Relaxed structures from a DFT study of CH3C(O)2CHC(CH3)O adsorbed on Mo(321)

They can include metastable forms and reference structures, such as a clean host or a free molecule. Learned potentials proposed many of the starting structures, and made any amorphous part.

A slab (C5H7Mo66O3), relaxed in rev-vdW-DF2 with the first 30 atoms held:
81
Lattice="9.9571 0 0 -1.9914 11.1768 0 0 0 25" pbc="T T F"
Mo 0 0 6
Mo 7.966 1.863 6
Mo 5.974 3.726 6
Mo 3.983 5.588 6
Mo 1.991 7.451 6
Mo 0 9.314 6
Mo 2.987 0.532 6.841
Mo 0.996 2.395 6.841
Mo 8.961 4.258 6.841
Mo 6.97 6.121 6.841
Mo 4.978 7.983 6.841
Mo 2.987 9.846 6.841
Mo 5.974 1.065 7.683
Mo 3.983 2.927 7.683
Mo 1.991 4.79 7.683
Mo 0 6.653 7.683
Mo 7.966 8.516 7.683
Mo 5.974 10.379 7.683
Mo 8.961 1.597 8.525
Mo 6.97 3.46 8.525
Mo 4.978 5.322 8.525
Mo 2.987 7.185 8.525
Mo 0.996 9.048 8.525
Mo -0.996 10.911 8.525
Mo 3.983 0.266 9.366
Mo 1.991 2.129 9.366
Mo 0 3.992 9.366
Mo 7.966 5.854 9.366
Mo 5.974 7.717 9.366
Mo 3.983 9.58 9.366
Mo 6.985 0.798 10.223
Mo 5.001 2.669 10.207
Mo 3.004 4.526 10.21
Mo 1.017 6.388 10.208
Mo -0.988 8.249 10.222
Mo 6.988 10.099 10.214
Mo 0.034 1.296 11.074
Mo 8.003 3.166 11.065
Mo 6.013 5.032 11.067
Mo 4.026 6.902 11.073
Mo 2.028 8.77 11.076
Mo 0.036 10.612 11.077
Mo 4.996 0.002 11.84
Mo 3.019 1.836 11.904
Mo 1.035 3.727 11.888
Mo -0.965 5.556 11.89
Mo 6.996 7.441 11.92
Mo 4.994 9.316 11.884
Mo 7.969 0.502 12.743
Mo 5.985 2.359 12.776
Mo 4.013 4.234 12.757
Mo 2.027 6.105 12.767
Mo 0.032 7.885 12.757
Mo 7.957 9.821 12.823
Mo 0.973 1.17 13.522
Mo 8.941 2.941 13.475
Mo 6.945 4.82 13.485
Mo 4.963 6.686 13.472
Mo 2.984 8.576 13.469
Mo 0.956 10.368 13.544
Mo 4.006 1.558 14.211
Mo 1.97 3.469 14.221
Mo -0.03 5.274 14.237
Mo 8.002 7.111 14.274
Mo 3.947 10.903 14.291
Mo 5.92 9.004 14.362
O -0.87 10.544 14.433
O 7.366 8.439 15.823
O 5.294 10.303 15.892
H -0.036 8.765 16.523
H 7.452 1.7 16.646
C 7.856 9.152 16.817
C 5.995 10.834 16.879
C -0.783 8.695 17.336
C 7.192 10.275 17.324
C 7.43 0.923 17.434
H -0.833 7.633 17.628
H 6.372 0.788 17.715
H 7.69 10.796 18.142
H -0.447 9.295 18.19
H 7.999 1.277 18.302

A slab (C5H7Mo66O3), relaxed in rev-vdW-DF2 with the first 30 atoms held:
81
Lattice="9.9571 0 0 -1.9914 11.1768 0 0 0 25" pbc="T T F"
Mo 0 0 6
Mo 7.966 1.863 6
Mo 5.974 3.726 6
Mo 3.983 5.588 6
Mo 1.991 7.451 6
Mo 0 9.314 6
Mo 2.987 0.532 6.841
Mo 0.996 2.395 6.841
Mo 8.961 4.258 6.841
Mo 6.97 6.121 6.841
Mo 4.978 7.983 6.841
Mo 2.987 9.846 6.841
Mo 5.974 1.065 7.683
Mo 3.983 2.927 7.683
Mo 1.991 4.79 7.683
Mo 0 6.653 7.683
Mo 7.966 8.516 7.683
Mo 5.974 10.379 7.683
Mo 8.961 1.597 8.525
Mo 6.97 3.46 8.525
Mo 4.978 5.322 8.525
Mo 2.987 7.185 8.525
Mo 0.996 9.048 8.525
Mo -0.996 10.911 8.525
Mo 3.983 0.266 9.366
Mo 1.991 2.129 9.366
Mo 0 3.992 9.366
Mo 7.966 5.854 9.366
Mo 5.974 7.717 9.366
Mo 3.983 9.58 9.366
Mo 6.984 0.798 10.217
Mo 4.992 2.66 10.219
Mo 3.005 4.509 10.219
Mo 1.014 6.388 10.189
Mo -0.975 8.246 10.213
Mo 6.985 10.115 10.211
Mo 0.04 1.302 11.065
Mo 8.007 3.166 11.053
Mo 6.009 5.04 11.078
Mo 4.024 6.879 11.094
Mo 2.034 8.756 11.079
Mo 0.039 10.624 11.063
Mo 3.018 1.85 11.93
Mo 1.011 3.721 11.875
Mo -0.964 5.579 11.88
Mo 7.011 7.451 11.892
Mo 5.002 9.269 11.92
Mo 3.019 11.172 11.892
Mo 1.976 6.067 12.719
Mo -0.003 7.985 12.746
Mo 7.979 0.505 12.754
Mo 6.022 2.379 12.78
Mo 7.972 9.84 12.772
Mo 4.045 4.205 12.859
Mo 7.033 4.835 13.429
Mo 0.966 1.064 13.483
Mo 9 2.952 13.457
Mo 2.92 8.649 13.55
Mo 0.961 10.371 13.496
Mo 4.923 6.614 13.591
Mo 7.958 7.186 14.211
Mo 5.965 9.009 14.214
Mo 3.959 10.904 14.23
Mo 4.003 1.573 14.293
Mo 1.884 3.407 14.314
Mo -0.003 5.315 14.301
O 2.94 6.779 14.552
C 4.159 4.896 15.141
H 5.081 5.483 15.447
C 4.386 3.517 15.643
O 1.718 5.083 15.619
C 2.947 5.755 15.63
O 3.247 2.764 15.848
H 6.451 3.676 16.255
C 5.501 3.261 16.627
H 5.645 2.185 16.802
C 3.14 6.454 16.96
H 4.058 7.06 16.951
H 2.277 7.107 17.155
H 5.26 3.744 17.594
H 3.206 5.702 17.759

A slab (C5H7Mo66O3), relaxed in rev-vdW-DF2 with the first 30 atoms held:
81
Lattice="9.9571 0 0 -1.9914 11.1768 0 0 0 25" pbc="T T F"
Mo 0 0 6
Mo 7.966 1.863 6
Mo 5.974 3.726 6
Mo 3.983 5.588 6
Mo 1.991 7.451 6
Mo 0 9.314 6
Mo 2.987 0.532 6.841
Mo 0.996 2.395 6.841
Mo 8.961 4.258 6.841
Mo 6.97 6.121 6.841
Mo 4.978 7.983 6.841
Mo 2.987 9.846 6.841
Mo 5.974 1.065 7.683
Mo 3.983 2.927 7.683
Mo 1.991 4.79 7.683
Mo 0 6.653 7.683
Mo 7.966 8.516 7.683
Mo 5.974 10.379 7.683
Mo 8.961 1.597 8.525
Mo 6.97 3.46 8.525
Mo 4.978 5.322 8.525
Mo 2.987 7.185 8.525
Mo 0.996 9.048 8.525
Mo -0.996 10.911 8.525
Mo 3.983 0.266 9.366
Mo 1.991 2.129 9.366
Mo 0 3.992 9.366
Mo 7.966 5.854 9.366
Mo 5.974 7.717 9.366
Mo 3.983 9.58 9.366
Mo 6.995 0.8 10.21
Mo 4.999 2.66 10.216
Mo 2.998 4.518 10.214
Mo 1.012 6.38 10.216
Mo -0.978 8.245 10.217
Mo 6.995 10.114 10.22
Mo 5.991 5.043 11.027
Mo 0.036 1.327 11.08
Mo 8.006 3.186 11.096
Mo 4.026 6.895 11.06
Mo 2.032 8.759 11.066
Mo 0.033 10.619 11.068
Mo 3.014 1.84 11.895
Mo 1.019 3.721 11.924
Mo -0.985 5.582 11.898
Mo 6.998 7.434 11.886
Mo 5.026 9.302 11.903
Mo 3.027 11.152 11.894
Mo 5.972 2.37 12.722
Mo 7.992 0.549 12.776
Mo 4.003 4.233 12.766
Mo 2.036 6.111 12.772
Mo -0.003 7.944 12.776
Mo 7.99 9.816 12.777
Mo 0.967 1.129 13.495
Mo 6.901 4.832 13.497
Mo 4.988 6.685 13.465
Mo 2.952 8.561 13.481
Mo 0.962 10.385 13.474
Mo 8.91 2.965 13.57
Mo 3.965 1.556 14.208
Mo 5.98 9.016 14.217
Mo 3.954 10.888 14.211
Mo 2.026 3.407 14.281
Mo 0.162 5.367 14.292
Mo 7.981 7.165 14.306
O 7.763 3.887 15.181
O 8.726 5.929 15.822
O 1.132 4.394 15.916
C 8.143 4.702 16.329
H 6.169 5.562 16.435
C 0.493 3.822 16.979
C 6.875 5.039 17.098
C 9.126 3.959 17.189
H 1.869 2.217 17.315
H 6.404 4.114 17.459
C 1.409 3.05 17.874
H 7.118 5.685 17.953
H 8.706 3.466 18.067
H 2.227 3.698 18.228
H 0.872 2.641 18.738

A slab (C5H7Mo66O3), relaxed in rev-vdW-DF2 with the first 30 atoms held:
81
Lattice="9.9571 0 0 -1.9914 11.1768 0 0 0 25" pbc="T T F"
Mo 0 0 6
Mo 7.966 1.863 6
Mo 5.974 3.726 6
Mo 3.983 5.588 6
Mo 1.991 7.451 6
Mo 0 9.314 6
Mo 2.987 0.532 6.841
Mo 0.996 2.395 6.841
Mo 8.961 4.258 6.841
Mo 6.97 6.121 6.841
Mo 4.978 7.983 6.841
Mo 2.987 9.846 6.841
Mo 5.974 1.065 7.683
Mo 3.983 2.927 7.683
Mo 1.991 4.79 7.683
Mo 0 6.653 7.683
Mo 7.966 8.516 7.683
Mo 5.974 10.379 7.683
Mo 8.961 1.597 8.525
Mo 6.97 3.46 8.525
Mo 4.978 5.322 8.525
Mo 2.987 7.185 8.525
Mo 0.996 9.048 8.525
Mo -0.996 10.911 8.525
Mo 3.983 0.266 9.366
Mo 1.991 2.129 9.366
Mo 0 3.992 9.366
Mo 7.966 5.854 9.366
Mo 5.974 7.717 9.366
Mo 3.983 9.58 9.366
Mo 6.984 0.8 10.209
Mo 4.991 2.662 10.214
Mo 3.006 4.522 10.222
Mo 1.018 6.378 10.22
Mo -0.979 8.24 10.217
Mo 6.994 10.111 10.209
Mo 7.985 3.187 11.032
Mo 6.015 5.033 11.045
Mo 0.041 1.318 11.091
Mo 4.03 6.899 11.067
Mo 2.028 8.756 11.069
Mo 0.024 10.642 11.08
Mo 3.017 1.848 11.908
Mo 1.036 3.703 11.931
Mo -0.974 5.576 11.921
Mo 6.994 7.434 11.878
Mo 5.023 9.296 11.888
Mo 3.01 11.146 11.897
Mo 7.949 0.52 12.712
Mo 5.99 2.388 12.732
Mo 4.069 4.263 12.777
Mo 2.032 6.108 12.775
Mo 0.008 7.985 12.772
Mo 7.992 9.836 12.776
Mo 8.833 2.912 13.509
Mo 4.996 6.718 13.47
Mo 2.956 8.546 13.487
Mo 0.96 10.42 13.485
Mo 0.952 1.106 13.604
Mo 7.047 4.825 13.604
Mo 3.987 1.591 14.214
Mo 2.092 3.424 14.243
Mo 5.979 9.023 14.207
Mo 3.942 10.879 14.199
Mo 0.131 5.406 14.255
Mo 7.984 7.188 14.349
O -0.33 1.959 15.19
C 8.145 3.791 15.566
O 0.68 3.993 15.746
H 7.358 3.122 15.944
C 7.784 5.205 15.874
O 8.854 6.132 15.901
C -0.426 3.133 16.021
H 5.875 4.835 16.811
C 6.773 5.448 16.973
H 6.466 6.504 16.999
C -0.409 2.736 17.483
H 8.724 2.042 17.697
H 0.546 2.24 17.709
H 7.209 5.189 17.956
H -0.508 3.634 18.109

A slab (C5H7Mo66O3), relaxed in rev-vdW-DF2 with the first 30 atoms held:
81
Lattice="9.9571 0 0 -1.9914 11.1768 0 0 0 25" pbc="T T F"
Mo 0 0 6
Mo 7.966 1.863 6
Mo 5.974 3.726 6
Mo 3.983 5.588 6
Mo 1.991 7.451 6
Mo 0 9.314 6
Mo 2.987 0.532 6.841
Mo 0.996 2.395 6.841
Mo 8.961 4.258 6.841
Mo 6.97 6.121 6.841
Mo 4.978 7.983 6.841
Mo 2.987 9.846 6.841
Mo 5.974 1.065 7.683
Mo 3.983 2.927 7.683
Mo 1.991 4.79 7.683
Mo 0 6.653 7.683
Mo 7.966 8.516 7.683
Mo 5.974 10.379 7.683
Mo 8.961 1.597 8.525
Mo 6.97 3.46 8.525
Mo 4.978 5.322 8.525
Mo 2.987 7.185 8.525
Mo 0.996 9.048 8.525
Mo -0.996 10.911 8.525
Mo 3.983 0.266 9.366
Mo 1.991 2.129 9.366
Mo 0 3.992 9.366
Mo 7.966 5.854 9.366
Mo 5.974 7.717 9.366
Mo 3.983 9.58 9.366
Mo 6.985 0.8 10.217
Mo 4.991 2.66 10.237
Mo 3.007 4.51 10.218
Mo 1.014 6.382 10.185
Mo -0.975 8.25 10.197
Mo 6.982 10.117 10.209
Mo 0.037 1.309 11.066
Mo 8.012 3.172 11.065
Mo 6.005 5.029 11.081
Mo 4.023 6.89 11.078
Mo 2.037 8.749 11.075
Mo 0.038 10.633 11.059
Mo 3.02 1.847 11.926
Mo 1.022 3.721 11.91
Mo -0.97 5.591 11.866
Mo 7.01 7.455 11.888
Mo 5.007 9.295 11.913
Mo 3.023 11.128 11.903
Mo 2.008 6.087 12.702
Mo -0.03 7.977 12.695
Mo 7.981 0.541 12.768
Mo 5.993 2.348 12.775
Mo 7.972 9.849 12.752
Mo 4.061 4.274 12.945
Mo 0.968 1.066 13.505
Mo 8.982 2.974 13.461
Mo 7.055 4.809 13.451
Mo 5.003 6.73 13.497
Mo 0.96 10.39 13.478
Mo 2.886 8.512 13.584
Mo 7.994 7.191 14.213
Mo 5.957 9.057 14.227
Mo 3.954 10.841 14.228
Mo 3.982 1.541 14.265
Mo 1.887 3.318 14.335
Mo 0.044 5.488 14.3
O 2.029 6.81 14.75
C 3.919 5.278 15.101
C 4.419 3.953 15.444
H 4.72 6.023 15.429
O 1.538 4.84 15.728
C 2.576 5.82 15.666
O 3.504 2.966 15.754
H 6.496 4.528 15.832
H 6.13 2.806 16.148
C 5.721 3.822 16.199
C 2.744 6.458 17.035
H 3.468 7.284 16.983
H 5.541 4.088 17.259
H 1.773 6.853 17.367
H 3.094 5.707 17.757
